Relaxed crystal structures

CuFe2O4 (P1), relaxed in r2SCAN:
{"group": "P1", "cell": {"a": 5.817, "b": 5.95, "c": 6.003, "alpha": 58.83, "beta": 59.97, "gamma": 60.93}, "sites": [["Cu", "1a", 0.125, 0.125, 0.125], ["Cu", "1a", 0.4991, 0.4982, 0.5076], ["Fe", "1a", 0.8622, 0.8841, 0.8916], ["Fe", "1a", -0.0014, 0.505, 0.5091], ["Fe", "1a", 0.4925, 0.0102, 0.5063], ["Fe", "1a", 0.491, 0.5032, 0.013], ["O", "1a", 0.2438, 0.262, 0.278], ["O", "1a", 0.747, 0.7491, 0.7486], ["O", "1a", 0.7346, 0.2422, 0.2401], ["O", "1a", 0.2691, 0.7159, 0.2681], ["O", "1a", 0.2564, 0.2603, 0.727], ["O", "1a", 0.2503, 0.7662, 0.7777], ["O", "1a", 0.7291, 0.2766, 0.7551], ["O", "1a", 0.7349, 0.7474, 0.2847]]}

CdFe2O4 (R3m), relaxed in r2SCAN:
{"group": "R3m", "cell": {"a": 6.062, "c": 15.504}, "sites": [["Cd", "3a", 0, 0, 0.123], ["Cd", "3a", 0, 0, 0.497], ["Fe", "3a", 0, 0, 0.8754], ["Fe", "9b", 0.4981, 0.5019, -0.003], ["O", "3a", 0, 0, 0.2602], ["O", "3a", 0, 0, 0.7442], ["O", "9b", 0.1815, 0.8185, 0.0628], ["O", "9b", 0.8323, 0.1677, 0.9234]]}

AgFe2O4 (R3m), relaxed in r2SCAN:
{"group": "R3m", "cell": {"a": 6.04, "c": 15.403}, "sites": [["Ag", "3a", 0, 0, 0.122], ["Ag", "3a", 0, 0, 0.4902], ["Fe", "3a", 0, 0, 0.8664], ["Fe", "9b", 0.499, 0.501, -0.0096], ["O", "3a", 0, 0, 0.2592], ["O", "3a", 0, 0, 0.7366], ["O", "9b", 0.1835, 0.8165, 0.0611], ["O", "9b", 0.8333, 0.1667, 0.9176]]}
